Relaxed structures from a DFT study of the Ni adatom on Si-terminated MnP-type NiSi(011)

They can include metastable forms and reference structures, such as a clean host or a free molecule. Learned potentials proposed many of the starting structures, and made any amorphous part.

The clean face (12 Ni and 14 Si atoms), relaxed in r2SCAN with the first 10 atoms held:
26
Lattice="5.1109 0 0 0 6.4968 0 0 0 24" pbc="T T F"
Si 0.914 1.366 6.5
Si 1.642 4.614 6.5
Si 4.197 3.022 7.456
Si 3.469 6.27 7.456
Ni 2.516 1.722 8.236
Ni 0.039 4.97 8.236
Ni 5.072 1.138 8.587
Ni 2.595 4.387 8.587
Si 0.914 3.087 9.367
Si 1.642 6.335 9.367
Si 3.477 1.415 10.335
Si 4.189 4.663 10.335
Ni 0.035 0.098 11.132
Ni 2.52 3.346 11.132
Ni 5.065 2.773 11.443
Ni 2.602 6.022 11.443
Si 1.615 1.458 12.214
Si 0.941 4.706 12.214
Si 3.488 2.94 13.261
Si 4.178 6.188 13.261
Ni 0.068 1.626 13.963
Ni 2.488 4.874 13.963
Ni 2.555 0.993 14.196
Ni 0 4.242 14.196
Si 1.679 2.938 14.964
Si 0.876 6.187 14.964

A slab (48 Ni and 56 Si atoms), relaxed in r2SCAN with the first 40 atoms held:
104
Lattice="10.2218 -6.4968 0 10.2218 6.4968 0 0 0 24" pbc="T T F"
Si 11.136 -5.131 6.5
Si 6.753 -1.883 6.5
Si 11.863 -1.883 6.5
Si 16.974 -1.883 6.5
Si 6.025 1.366 6.5
Si 11.136 1.366 6.5
Si 16.246 1.366 6.5
Si 11.864 4.614 6.5
Si 9.308 -3.475 7.456
Si 14.419 -3.475 7.456
Si 3.469 -0.227 7.456
Si 8.58 -0.227 7.456
Si 13.691 -0.227 7.456
Si 18.802 -0.227 7.456
Si 9.308 3.022 7.456
Si 14.419 3.022 7.456
Ni 7.627 -4.775 8.236
Ni 12.738 -4.775 8.236
Ni 5.15 -1.527 8.236
Ni 10.261 -1.527 8.236
Ni 15.372 -1.527 8.236
Ni 7.627 1.722 8.236
Ni 12.738 1.722 8.236
Ni 10.261 4.97 8.236
Ni 10.183 -5.358 8.587
Ni 7.706 -2.11 8.587
Ni 12.816 -2.11 8.587
Ni 5.072 1.138 8.587
Ni 10.183 1.138 8.587
Ni 15.293 1.138 8.587
Ni 7.706 4.387 8.587
Ni 12.816 4.387 8.587
Si 6.025 -3.41 9.367
Si 11.136 -3.41 9.367
Si 1.642 -0.162 9.367
Si 6.753 -0.162 9.367
Si 11.863 -0.162 9.367
Si 16.974 -0.162 9.367
Si 6.025 3.087 9.367
Si 11.136 3.087 9.367
Si 8.588 -5.073 10.337
Si 4.189 -1.824 10.337
Si 9.3 -1.824 10.337
Si 14.411 -1.824 10.337
Si 3.477 1.424 10.337
Si 8.588 1.424 10.337
Si 13.699 1.424 10.337
Si 9.3 4.672 10.337
Ni 10.258 -6.39 11.135
Ni 7.63 -3.141 11.135
Ni 12.741 -3.141 11.135
Ni 5.147 0.107 11.135
Ni 10.258 0.107 11.135
Ni 15.369 0.107 11.135
Ni 7.63 3.355 11.135
Ni 12.741 3.355 11.135
Ni 10.175 -3.712 11.445
Ni 2.602 -0.464 11.445
Ni 7.713 -0.464 11.445
Ni 12.824 -0.464 11.445
Ni 17.935 -0.464 11.445
Ni 5.064 2.784 11.445
Ni 10.175 2.784 11.445
Ni 15.286 2.784 11.445
Si 11.835 -5.028 12.217
Si 6.053 -1.78 12.217
Si 11.164 -1.78 12.217
Si 16.275 -1.78 12.217
Si 6.724 1.469 12.217
Si 11.835 1.469 12.217
Si 16.946 1.469 12.217
Si 11.164 4.717 12.217
Si 8.599 -3.542 13.265
Si 13.71 -3.542 13.265
Si 4.178 -0.293 13.265
Si 9.289 -0.293 13.265
Si 14.4 -0.293 13.265
Si 19.511 -0.293 13.265
Si 8.599 2.955 13.265
Si 13.71 2.955 13.265
Ni 10.29 -4.855 13.968
Ni 7.598 -1.606 13.968
Ni 12.709 -1.606 13.968
Ni 17.82 -1.606 13.968
Ni 5.179 1.642 13.968
Ni 10.29 1.642 13.968
Ni 15.401 1.642 13.968
Ni 12.709 4.89 13.968
Ni 5.111 -2.24 14.199
Ni 10.222 -2.24 14.199
Ni 15.333 -2.24 14.199
Ni 2.555 1.009 14.199
Ni 7.666 1.009 14.199
Ni 12.777 1.009 14.199
Ni 17.888 1.009 14.199
Ni 10.222 4.257 14.199
Si 6.791 -3.541 14.971
Si 11.902 -3.541 14.971
Si 0.875 -0.293 14.971
Si 5.986 -0.293 14.971
Si 11.097 -0.293 14.971
Si 16.208 -0.293 14.971
Si 6.791 2.955 14.971
Si 11.902 2.955 14.971

A slab (49 Ni and 56 Si atoms), relaxed in r2SCAN with the first 40 atoms held:
105
Lattice="10.2218 -6.4968 0 10.2218 6.4968 0 0 0 24" pbc="T T F"
Si 11.136 -5.131 6.5
Si 6.753 -1.883 6.5
Si 11.863 -1.883 6.5
Si 16.974 -1.883 6.5
Si 6.025 1.366 6.5
Si 11.136 1.366 6.5
Si 16.246 1.366 6.5
Si 11.864 4.614 6.5
Si 9.308 -3.475 7.456
Si 14.419 -3.475 7.456
Si 3.469 -0.227 7.456
Si 8.58 -0.227 7.456
Si 13.691 -0.227 7.456
Si 18.802 -0.227 7.456
Si 9.308 3.022 7.456
Si 14.419 3.022 7.456
Ni 7.627 -4.775 8.236
Ni 12.738 -4.775 8.236
Ni 5.15 -1.527 8.236
Ni 10.261 -1.527 8.236
Ni 15.372 -1.527 8.236
Ni 7.627 1.722 8.236
Ni 12.738 1.722 8.236
Ni 10.261 4.97 8.236
Ni 10.183 -5.358 8.587
Ni 7.706 -2.11 8.587
Ni 12.816 -2.11 8.587
Ni 5.072 1.138 8.587
Ni 10.183 1.138 8.587
Ni 15.293 1.138 8.587
Ni 7.706 4.387 8.587
Ni 12.816 4.387 8.587
Si 6.025 -3.41 9.367
Si 11.136 -3.41 9.367
Si 1.642 -0.162 9.367
Si 6.753 -0.162 9.367
Si 11.863 -0.162 9.367
Si 16.974 -0.162 9.367
Si 6.025 3.087 9.367
Si 11.136 3.087 9.367
Si 8.584 -5.071 10.34
Si 4.191 -1.822 10.336
Si 9.295 -1.826 10.338
Si 14.415 -1.824 10.336
Si 3.477 1.428 10.34
Si 8.587 1.424 10.335
Si 13.7 1.426 10.334
Si 9.299 4.675 10.336
Ni 10.26 -6.389 11.127
Ni 7.628 -3.143 11.147
Ni 12.741 -3.139 11.145
Ni 5.145 0.108 11.14
Ni 10.25 0.107 11.133
Ni 15.378 0.115 11.125
Ni 7.631 3.357 11.127
Ni 12.741 3.359 11.125
Ni 10.173 -3.713 11.444
Ni 2.602 -0.464 11.443
Ni 7.712 -0.463 11.448
Ni 12.824 -0.465 11.44
Ni 17.939 -0.46 11.448
Ni 5.067 2.786 11.444
Ni 10.171 2.789 11.443
Ni 15.287 2.783 11.451
Si 11.827 -5.034 12.225
Si 6.052 -1.778 12.225
Si 11.148 -1.774 12.214
Si 16.287 -1.778 12.228
Si 6.732 1.472 12.211
Si 11.826 1.468 12.201
Si 16.942 1.465 12.241
Si 11.165 4.717 12.219
Si 14.414 -0.292 13.209
Si 13.716 -3.565 13.261
Si 8.604 -3.541 13.279
Si 4.172 -0.291 13.269
Si 9.303 -0.291 13.285
Si 19.512 -0.28 13.26
Si 8.599 2.969 13.265
Si 13.709 2.979 13.253
Ni 12.721 -1.622 13.925
Ni 10.293 -4.846 13.985
Ni 7.599 -1.605 13.971
Ni 17.826 -1.593 13.996
Ni 5.188 1.635 13.96
Ni 10.285 1.645 13.963
Ni 15.376 1.644 13.984
Ni 12.704 4.9 13.98
Ni 15.329 -2.252 14.191
Ni 5.106 -2.225 14.211
Ni 10.225 -2.227 14.209
Ni 2.553 1.014 14.21
Ni 7.67 1.019 14.194
Ni 17.891 1.006 14.222
Ni 12.76 1.052 14.188
Ni 10.219 4.272 14.202
Si 6.774 -3.551 14.955
Si 11.905 -3.52 14.975
Si 0.869 -0.282 14.98
Si 5.996 -0.283 14.963
Si 11.146 -0.293 15.02
Si 6.783 2.971 14.964
Si 11.887 2.959 14.964
Si 16.292 -0.304 15.109
Ni 14.176 -0.332 15.468

A slab (49 Ni and 56 Si atoms), relaxed in r2SCAN with the first 40 atoms held:
105
Lattice="10.2218 -6.4968 0 10.2218 6.4968 0 0 0 24" pbc="T T F"
Si 11.136 -5.131 6.5
Si 6.753 -1.883 6.5
Si 11.863 -1.883 6.5
Si 16.974 -1.883 6.5
Si 6.025 1.366 6.5
Si 11.136 1.366 6.5
Si 16.246 1.366 6.5
Si 11.864 4.614 6.5
Si 9.308 -3.475 7.456
Si 14.419 -3.475 7.456
Si 3.469 -0.227 7.456
Si 8.58 -0.227 7.456
Si 13.691 -0.227 7.456
Si 18.802 -0.227 7.456
Si 9.308 3.022 7.456
Si 14.419 3.022 7.456
Ni 7.627 -4.775 8.236
Ni 12.738 -4.775 8.236
Ni 5.15 -1.527 8.236
Ni 10.261 -1.527 8.236
Ni 15.372 -1.527 8.236
Ni 7.627 1.722 8.236
Ni 12.738 1.722 8.236
Ni 10.261 4.97 8.236
Ni 10.183 -5.358 8.587
Ni 7.706 -2.11 8.587
Ni 12.816 -2.11 8.587
Ni 5.072 1.138 8.587
Ni 10.183 1.138 8.587
Ni 15.293 1.138 8.587
Ni 7.706 4.387 8.587
Ni 12.816 4.387 8.587
Si 6.025 -3.41 9.367
Si 11.136 -3.41 9.367
Si 1.642 -0.162 9.367
Si 6.753 -0.162 9.367
Si 11.863 -0.162 9.367
Si 16.974 -0.162 9.367
Si 6.025 3.087 9.367
Si 11.136 3.087 9.367
Si 8.588 -5.071 10.336
Si 4.186 -1.822 10.332
Si 9.302 -1.82 10.337
Si 14.409 -1.826 10.337
Si 3.478 1.426 10.339
Si 8.586 1.43 10.338
Si 13.696 1.425 10.334
Si 9.299 4.674 10.337
Ni 10.259 -6.387 11.129
Ni 7.633 -3.139 11.134
Ni 12.739 -3.138 11.132
Ni 5.149 0.107 11.137
Ni 10.256 0.114 11.138
Ni 15.368 0.109 11.123
Ni 7.63 3.36 11.145
Ni 12.741 3.359 11.13
Ni 10.175 -3.71 11.444
Ni 2.607 -0.459 11.447
Ni 7.711 -0.463 11.439
Ni 12.824 -0.459 11.446
Ni 17.936 -0.461 11.448
Ni 10.174 2.793 11.447
Ni 15.284 2.783 11.438
Ni 5.067 2.782 11.454
Si 11.835 -5.025 12.219
Si 6.045 -1.783 12.203
Si 11.161 -1.774 12.22
Si 16.27 -1.773 12.212
Si 6.728 1.466 12.229
Si 11.837 1.476 12.214
Si 16.941 1.469 12.218
Si 11.168 4.724 12.218
Si 8.602 -3.535 13.263
Si 13.71 -3.527 13.261
Si 4.197 -0.268 13.279
Si 9.278 -0.281 13.268
Si 14.404 -0.268 13.26
Si 19.517 -0.277 13.259
Si 8.587 2.954 13.277
Si 13.708 2.969 13.258
Ni 7.582 -1.603 13.949
Ni 10.292 -4.843 13.971
Ni 12.712 -1.589 13.962
Ni 17.824 -1.587 13.958
Ni 5.176 1.683 13.968
Ni 10.3 1.658 13.956
Ni 15.402 1.664 13.97
Ni 12.715 4.909 13.966
Ni 5.108 -2.228 14.193
Ni 10.221 -2.227 14.204
Ni 15.326 -2.206 14.189
Ni 2.554 1.023 14.202
Ni 7.674 1.016 14.198
Ni 12.782 1.027 14.198
Ni 17.892 1.022 14.198
Ni 10.219 4.27 14.197
Si 6.797 -3.52 14.961
Si 11.906 -3.526 14.97
Si 0.878 -0.281 14.97
Si 11.097 -0.272 14.956
Si 16.21 -0.274 14.97
Si 6.819 3.041 15.019
Si 11.902 2.973 14.968
Si 5.991 -0.32 15.051
Ni 6.148 1.434 16.264

A slab (49 Ni and 56 Si atoms), relaxed in r2SCAN with the first 40 atoms held:
105
Lattice="10.2218 -6.4968 0 10.2218 6.4968 0 0 0 24" pbc="T T F"
Si 11.136 -5.131 6.5
Si 6.753 -1.883 6.5
Si 11.863 -1.883 6.5
Si 16.974 -1.883 6.5
Si 6.025 1.366 6.5
Si 11.136 1.366 6.5
Si 16.246 1.366 6.5
Si 11.864 4.614 6.5
Si 9.308 -3.475 7.456
Si 14.419 -3.475 7.456
Si 3.469 -0.227 7.456
Si 8.58 -0.227 7.456
Si 13.691 -0.227 7.456
Si 18.802 -0.227 7.456
Si 9.308 3.022 7.456
Si 14.419 3.022 7.456
Ni 7.627 -4.775 8.236
Ni 12.738 -4.775 8.236
Ni 5.15 -1.527 8.236
Ni 10.261 -1.527 8.236
Ni 15.372 -1.527 8.236
Ni 7.627 1.722 8.236
Ni 12.738 1.722 8.236
Ni 10.261 4.97 8.236
Ni 10.183 -5.358 8.587
Ni 7.706 -2.11 8.587
Ni 12.816 -2.11 8.587
Ni 5.072 1.138 8.587
Ni 10.183 1.138 8.587
Ni 15.293 1.138 8.587
Ni 7.706 4.387 8.587
Ni 12.816 4.387 8.587
Si 6.025 -3.41 9.367
Si 11.136 -3.41 9.367
Si 1.642 -0.162 9.367
Si 6.753 -0.162 9.367
Si 11.863 -0.162 9.367
Si 16.974 -0.162 9.367
Si 6.025 3.087 9.367
Si 11.136 3.087 9.367
Si 8.593 -5.075 10.345
Si 4.183 -1.834 10.338
Si 9.306 -1.822 10.341
Si 14.42 -1.815 10.329
Si 3.479 1.403 10.325
Si 8.588 1.417 10.345
Si 13.698 1.423 10.341
Si 9.305 4.685 10.348
Ni 7.619 -3.137 11.108
Ni 12.736 -3.136 11.061
Ni 5.151 0.099 11.124
Ni 10.267 0.106 11.141
Ni 7.645 3.353 11.142
Ni 12.731 3.351 11.14
Ni 10.261 -6.383 11.172
Ni 15.361 0.1 11.154
Ni 2.599 -0.471 11.439
Ni 7.715 -0.46 11.447
Ni 17.927 -0.467 11.447
Ni 5.086 2.769 11.408
Ni 10.179 2.78 11.438
Ni 10.18 -3.696 11.453
Ni 12.83 -0.465 11.47
Ni 15.272 2.785 11.452
Si 11.863 -5.019 12.226
Si 6.051 -1.78 12.22
Si 16.271 -1.802 12.247
Si 6.724 1.471 12.239
Si 11.823 1.469 12.25
Si 16.941 1.472 12.218
Si 11.162 4.708 12.25
Si 11.198 -1.787 12.25
Si 13.729 -3.503 13.071
Si 8.558 -3.518 13.235
Si 4.184 -0.259 13.261
Si 9.291 -0.271 13.288
Si 14.398 -0.269 13.295
Si 19.506 -0.266 13.297
Si 8.641 2.986 13.273
Si 13.701 2.983 13.283
Ni 10.281 -4.815 13.857
Ni 12.816 -1.657 14.049
Ni 2.482 -1.559 13.996
Ni 7.573 -1.57 13.956
Ni 17.816 -1.584 13.974
Ni 10.292 1.642 14.036
Ni 5.167 1.701 14.048
Ni 15.391 1.664 13.986
Ni 10.169 -2.234 14.134
Ni 5.095 -2.195 14.214
Ni 7.663 1.048 14.219
Ni 12.766 1.033 14.234
Ni 17.871 1.048 14.212
Ni 2.671 1.123 14.218
Ni 15.34 -2.226 14.319
Ni 10.228 4.338 14.267
Si 11.153 -0.415 14.945
Si 0.935 -0.092 14.934
Si 6.782 -3.494 14.968
Si 5.987 -0.252 14.989
Si 16.223 -0.266 14.99
Si 11.899 2.998 14.967
Si 6.898 3.001 15.061
Ni 11.7 -3.561 15.382
Si 13.845 -3.524 15.49

A slab (49 Ni and 56 Si atoms), relaxed in r2SCAN with the first 40 atoms held:
105
Lattice="10.2218 -6.4968 0 10.2218 6.4968 0 0 0 24" pbc="T T F"
Si 11.136 -5.131 6.5
Si 6.753 -1.883 6.5
Si 11.863 -1.883 6.5
Si 16.974 -1.883 6.5
Si 6.025 1.366 6.5
Si 11.136 1.366 6.5
Si 16.246 1.366 6.5
Si 11.864 4.614 6.5
Si 9.308 -3.475 7.456
Si 14.419 -3.475 7.456
Si 3.469 -0.227 7.456
Si 8.58 -0.227 7.456
Si 13.691 -0.227 7.456
Si 18.802 -0.227 7.456
Si 9.308 3.022 7.456
Si 14.419 3.022 7.456
Ni 7.627 -4.775 8.236
Ni 12.738 -4.775 8.236
Ni 5.15 -1.527 8.236
Ni 10.261 -1.527 8.236
Ni 15.372 -1.527 8.236
Ni 7.627 1.722 8.236
Ni 12.738 1.722 8.236
Ni 10.261 4.97 8.236
Ni 10.183 -5.358 8.587
Ni 7.706 -2.11 8.587
Ni 12.816 -2.11 8.587
Ni 5.072 1.138 8.587
Ni 10.183 1.138 8.587
Ni 15.293 1.138 8.587
Ni 7.706 4.387 8.587
Ni 12.816 4.387 8.587
Si 6.025 -3.41 9.367
Si 11.136 -3.41 9.367
Si 1.642 -0.162 9.367
Si 6.753 -0.162 9.367
Si 11.863 -0.162 9.367
Si 16.974 -0.162 9.367
Si 6.025 3.087 9.367
Si 11.136 3.087 9.367
Si 8.589 -5.071 10.339
Si 4.191 -1.82 10.337
Si 9.297 -1.826 10.337
Si 14.41 -1.823 10.337
Si 3.475 1.43 10.338
Si 8.585 1.425 10.334
Si 13.699 1.426 10.336
Si 9.297 4.675 10.332
Ni 10.26 -6.39 11.137
Ni 7.628 -3.138 11.132
Ni 12.741 -3.136 11.145
Ni 5.145 0.114 11.138
Ni 10.257 0.109 11.123
Ni 15.369 0.11 11.129
Ni 7.63 3.359 11.13
Ni 12.744 3.358 11.135
Ni 2.6 -0.463 11.439
Ni 7.713 -0.459 11.447
Ni 12.825 -0.461 11.448
Ni 17.94 -0.458 11.447
Ni 5.063 2.793 11.447
Ni 10.173 2.783 11.438
Ni 15.285 2.787 11.444
Ni 10.178 -3.715 11.454
Si 11.839 -5.03 12.229
Si 6.049 -1.774 12.219
Si 11.158 -1.773 12.211
Si 16.279 -1.773 12.218
Si 6.726 1.476 12.214
Si 11.83 1.469 12.218
Si 16.946 1.472 12.219
Si 11.156 4.714 12.203
Si 8.599 -3.527 13.261
Si 13.698 -3.543 13.277
Si 4.167 -0.281 13.268
Si 9.293 -0.268 13.26
Si 14.406 -0.278 13.259
Si 19.53 -0.268 13.279
Si 8.597 2.969 13.259
Si 13.712 2.962 13.263
Ni 12.693 4.894 13.949
Ni 10.287 -4.814 13.968
Ni 7.601 -1.589 13.962
Ni 12.713 -1.587 13.958
Ni 17.826 -1.588 13.966
Ni 5.189 1.658 13.957
Ni 10.291 1.664 13.971
Ni 15.403 1.654 13.971
Ni 5.11 -2.228 14.203
Ni 10.216 -2.206 14.189
Ni 15.33 -2.227 14.197
Ni 2.562 1.017 14.199
Ni 7.671 1.027 14.198
Ni 12.78 1.021 14.198
Ni 17.887 1.022 14.202
Ni 10.219 4.269 14.193
Si 6.795 -3.526 14.97
Si 11.93 -3.456 15.02
Si 5.986 -0.272 14.956
Si 11.098 -0.275 14.97
Si 16.211 -0.282 14.97
Si 6.791 2.973 14.968
Si 11.908 2.977 14.961
Si 0.879 -0.32 15.051
Ni 11.26 -5.063 16.264

A slab (49 Ni and 56 Si atoms), relaxed in r2SCAN with the first 40 atoms held:
105
Lattice="10.2218 -6.4968 0 10.2218 6.4968 0 0 0 24" pbc="T T F"
Si 11.136 -5.131 6.5
Si 6.753 -1.883 6.5
Si 11.863 -1.883 6.5
Si 16.974 -1.883 6.5
Si 6.025 1.366 6.5
Si 11.136 1.366 6.5
Si 16.246 1.366 6.5
Si 11.864 4.614 6.5
Si 9.308 -3.475 7.456
Si 14.419 -3.475 7.456
Si 3.469 -0.227 7.456
Si 8.58 -0.227 7.456
Si 13.691 -0.227 7.456
Si 18.802 -0.227 7.456
Si 9.308 3.022 7.456
Si 14.419 3.022 7.456
Ni 7.627 -4.775 8.236
Ni 12.738 -4.775 8.236
Ni 5.15 -1.527 8.236
Ni 10.261 -1.527 8.236
Ni 15.372 -1.527 8.236
Ni 7.627 1.722 8.236
Ni 12.738 1.722 8.236
Ni 10.261 4.97 8.236
Ni 10.183 -5.358 8.587
Ni 7.706 -2.11 8.587
Ni 12.816 -2.11 8.587
Ni 5.072 1.138 8.587
Ni 10.183 1.138 8.587
Ni 15.293 1.138 8.587
Ni 7.706 4.387 8.587
Ni 12.816 4.387 8.587
Si 6.025 -3.41 9.367
Si 11.136 -3.41 9.367
Si 1.642 -0.162 9.367
Si 6.753 -0.162 9.367
Si 11.863 -0.162 9.367
Si 16.974 -0.162 9.367
Si 6.025 3.087 9.367
Si 11.136 3.087 9.367
Si 8.586 -5.068 10.337
Si 4.192 -1.823 10.334
Si 9.302 -1.818 10.338
Si 14.41 -1.822 10.339
Si 3.48 1.427 10.332
Si 8.589 1.426 10.336
Si 13.702 1.423 10.337
Si 9.3 4.675 10.336
Ni 10.256 -6.387 11.135
Ni 7.633 -3.135 11.139
Ni 12.74 -3.141 11.136
Ni 5.147 0.111 11.13
Ni 10.258 0.112 11.145
Ni 15.371 0.111 11.132
Ni 7.63 3.359 11.129
Ni 12.742 3.358 11.123
Ni 10.178 -3.711 11.44
Ni 2.604 -0.465 11.438
Ni 7.714 -0.455 11.447
Ni 17.935 -0.461 11.444
Ni 5.059 2.79 11.447
Ni 10.174 2.787 11.448
Ni 15.287 2.79 11.447
Ni 12.822 -0.466 11.454
Si 11.844 -5.031 12.203
Si 6.052 -1.772 12.214
Si 11.161 -1.782 12.229
Si 16.275 -1.777 12.219
Si 6.72 1.476 12.217
Si 11.841 1.476 12.211
Si 16.95 1.474 12.22
Si 11.169 4.717 12.218
Si 8.611 -3.531 13.269
Si 13.691 -3.517 13.279
Si 4.18 -0.28 13.259
Si 9.301 -0.295 13.277
Si 14.4 -0.279 13.262
Si 19.508 -0.287 13.263
Si 8.593 2.971 13.259
Si 13.706 2.981 13.26
Ni 10.307 -4.852 13.949
Ni 7.589 -1.592 13.956
Ni 12.713 -1.566 13.97
Ni 17.818 -1.594 13.972
Ni 5.173 1.66 13.965
Ni 10.285 1.661 13.958
Ni 15.398 1.66 13.962
Ni 12.708 4.912 13.971
Ni 5.106 -2.221 14.197
Ni 10.215 -2.232 14.198
Ni 15.334 -2.226 14.202
Ni 2.559 1.019 14.193
Ni 7.669 1.021 14.196
Ni 12.784 1.042 14.189
Ni 17.889 1.021 14.204
Ni 10.218 4.269 14.198
Si 6.791 -3.521 14.956
Si 0.869 -0.272 14.961
Si 5.987 -0.276 14.967
Si 16.204 -0.278 14.971
Si 11.07 -0.207 15.019
Si 6.788 2.966 14.969
Si 11.9 2.973 14.97
Si 11.899 -3.569 15.051
Ni 11.731 -1.816 16.264

A slab (49 Ni and 56 Si atoms), relaxed in r2SCAN with the first 40 atoms held:
105
Lattice="10.2218 -6.4968 0 10.2218 6.4968 0 0 0 24" pbc="T T F"
Si 11.136 -5.131 6.5
Si 6.753 -1.883 6.5
Si 11.863 -1.883 6.5
Si 16.974 -1.883 6.5
Si 6.025 1.366 6.5
Si 11.136 1.366 6.5
Si 16.246 1.366 6.5
Si 11.864 4.614 6.5
Si 9.308 -3.475 7.456
Si 14.419 -3.475 7.456
Si 3.469 -0.227 7.456
Si 8.58 -0.227 7.456
Si 13.691 -0.227 7.456
Si 18.802 -0.227 7.456
Si 9.308 3.022 7.456
Si 14.419 3.022 7.456
Ni 7.627 -4.775 8.236
Ni 12.738 -4.775 8.236
Ni 5.15 -1.527 8.236
Ni 10.261 -1.527 8.236
Ni 15.372 -1.527 8.236
Ni 7.627 1.722 8.236
Ni 12.738 1.722 8.236
Ni 10.261 4.97 8.236
Ni 10.183 -5.358 8.587
Ni 7.706 -2.11 8.587
Ni 12.816 -2.11 8.587
Ni 5.072 1.138 8.587
Ni 10.183 1.138 8.587
Ni 15.293 1.138 8.587
Ni 7.706 4.387 8.587
Ni 12.816 4.387 8.587
Si 6.025 -3.41 9.367
Si 11.136 -3.41 9.367
Si 1.642 -0.162 9.367
Si 6.753 -0.162 9.367
Si 11.863 -0.162 9.367
Si 16.974 -0.162 9.367
Si 6.025 3.087 9.367
Si 11.136 3.087 9.367
Si 8.588 -5.08 10.346
Si 4.18 -1.835 10.339
Si 9.309 -1.82 10.339
Si 14.428 -1.807 10.325
Si 3.491 1.396 10.316
Si 13.698 1.425 10.341
Si 8.589 1.414 10.352
Si 9.305 4.693 10.358
Ni 12.743 -3.131 11.035
Ni 7.619 -3.136 11.102
Ni 5.163 0.091 11.113
Ni 12.727 3.352 11.14
Ni 10.249 -6.376 11.22
Ni 10.266 0.092 11.164
Ni 15.355 0.1 11.165
Ni 7.644 3.355 11.155
Ni 10.175 -3.686 11.434
Ni 2.596 -0.473 11.445
Ni 5.098 2.77 11.402
Ni 10.176 2.774 11.437
Ni 7.723 -0.465 11.457
Ni 12.826 -0.47 11.458
Ni 17.911 -0.473 11.454
Ni 15.268 2.789 11.455
Si 11.888 -5 12.164
Si 6.065 -1.787 12.231
Si 6.726 1.468 12.244
Si 11.83 1.468 12.243
Si 16.939 1.48 12.212
Si 11.217 -1.808 12.282
Si 16.255 -1.807 12.273
Si 11.158 4.695 12.272
Si 13.752 -3.484 13.035
Si 8.554 -3.49 13.231
Si 4.217 -0.293 13.244
Si 9.297 -0.309 13.313
Si 14.38 -0.273 13.297
Si 19.485 -0.304 13.313
Si 8.648 2.996 13.288
Si 13.694 3.001 13.286
Ni 10.248 -4.843 13.707
Ni 7.578 -1.575 13.997
Ni 17.787 -1.591 14.001
Ni 2.468 -1.542 14.019
Ni 10.296 1.637 14.021
Ni 5.172 1.697 14.047
Ni 15.382 1.666 13.973
Ni 12.807 -1.664 14.086
Ni 2.719 1.09 14.109
Ni 10.237 -2.283 14.201
Ni 5.105 -2.206 14.223
Ni 7.671 1.04 14.22
Ni 12.773 1.049 14.236
Ni 17.861 1.038 14.198
Ni 10.226 4.363 14.311
Ni 15.292 -2.234 14.359
Si 11.151 -0.376 14.931
Si 6.785 -3.516 14.982
Si 5.983 -0.252 14.998
Si 16.196 -0.255 14.993
Si 0.954 0.005 14.965
Si 6.865 2.985 15.037
Si 11.896 3.011 14.971
Si 13.581 -3.518 15.415
Ni 11.489 -4.212 15.58

A slab (49 Ni and 56 Si atoms), relaxed in r2SCAN with the first 40 atoms held:
105
Lattice="10.2218 -6.4968 0 10.2218 6.4968 0 0 0 24" pbc="T T F"
Si 11.136 -5.131 6.5
Si 6.753 -1.883 6.5
Si 11.863 -1.883 6.5
Si 16.974 -1.883 6.5
Si 6.025 1.366 6.5
Si 11.136 1.366 6.5
Si 16.246 1.366 6.5
Si 11.864 4.614 6.5
Si 9.308 -3.475 7.456
Si 14.419 -3.475 7.456
Si 3.469 -0.227 7.456
Si 8.58 -0.227 7.456
Si 13.691 -0.227 7.456
Si 18.802 -0.227 7.456
Si 9.308 3.022 7.456
Si 14.419 3.022 7.456
Ni 7.627 -4.775 8.236
Ni 12.738 -4.775 8.236
Ni 5.15 -1.527 8.236
Ni 10.261 -1.527 8.236
Ni 15.372 -1.527 8.236
Ni 7.627 1.722 8.236
Ni 12.738 1.722 8.236
Ni 10.261 4.97 8.236
Ni 10.183 -5.358 8.587
Ni 7.706 -2.11 8.587
Ni 12.816 -2.11 8.587
Ni 5.072 1.138 8.587
Ni 10.183 1.138 8.587
Ni 15.293 1.138 8.587
Ni 7.706 4.387 8.587
Ni 12.816 4.387 8.587
Si 6.025 -3.41 9.367
Si 11.136 -3.41 9.367
Si 1.642 -0.162 9.367
Si 6.753 -0.162 9.367
Si 11.863 -0.162 9.367
Si 16.974 -0.162 9.367
Si 6.025 3.087 9.367
Si 11.136 3.087 9.367
Si 8.591 -5.089 10.329
Si 4.183 -1.824 10.339
Si 9.299 -1.825 10.325
Si 14.395 -1.844 10.341
Si 8.581 1.431 10.336
Si 13.69 1.426 10.336
Si 3.475 1.453 10.349
Si 9.311 4.683 10.344
Ni 7.607 -3.146 11.078
Ni 5.144 0.102 11.133
Ni 10.255 0.113 11.108
Ni 15.363 0.1 11.083
Ni 7.645 3.361 11.149
Ni 12.743 3.35 11.147
Ni 10.271 -6.383 11.17
Ni 12.741 -3.123 11.216
Ni 10.182 -3.72 11.423
Ni 7.709 -0.458 11.443
Ni 12.825 -0.451 11.446
Ni 17.934 -0.472 11.438
Ni 10.186 2.775 11.435
Ni 15.275 2.779 11.446
Ni 2.603 -0.461 11.451
Ni 5.058 2.791 11.455
Si 11.887 -5.004 12.231
Si 6.058 -1.793 12.218
Si 11.137 -1.763 12.208
Si 16.255 -1.776 12.185
Si 16.904 1.441 12.216
Si 6.714 1.476 12.223
Si 11.826 1.463 12.242
Si 11.177 4.698 12.238
Si 8.554 -3.525 13.112
Si 9.294 -0.244 13.243
Si 14.446 -0.232 13.243
Si 19.504 -0.357 13.25
Si 4.216 -0.336 13.265
Si 8.636 2.945 13.279
Si 13.752 2.948 13.289
Si 13.562 -3.574 13.56
Ni 10.219 -4.909 13.84
Ni 12.752 -1.536 13.821
Ni 7.613 -1.591 13.943
Ni 17.807 -1.623 13.925
Ni 5.177 1.643 13.962
Ni 10.304 1.63 14.04
Ni 12.724 4.861 13.968
Ni 15.448 1.661 14.055
Ni 5.158 -2.244 14.239
Ni 10.096 -2.18 14.169
Ni 15.329 -2.238 14.153
Ni 2.605 0.893 14.151
Ni 7.677 1.024 14.201
Ni 12.791 1.029 14.213
Ni 17.921 1.015 14.176
Ni 10.228 4.272 14.24
Si 11.187 -0.407 14.924
Si 0.905 -0.234 14.95
Si 6.778 2.963 14.932
Si 6.015 -0.281 14.954
Si 16.235 -0.299 14.968
Si 11.918 2.966 14.954
Si 6.856 -3.512 15.055
Ni 11.794 -3.516 15.069
Si 9.214 -3.755 15.577
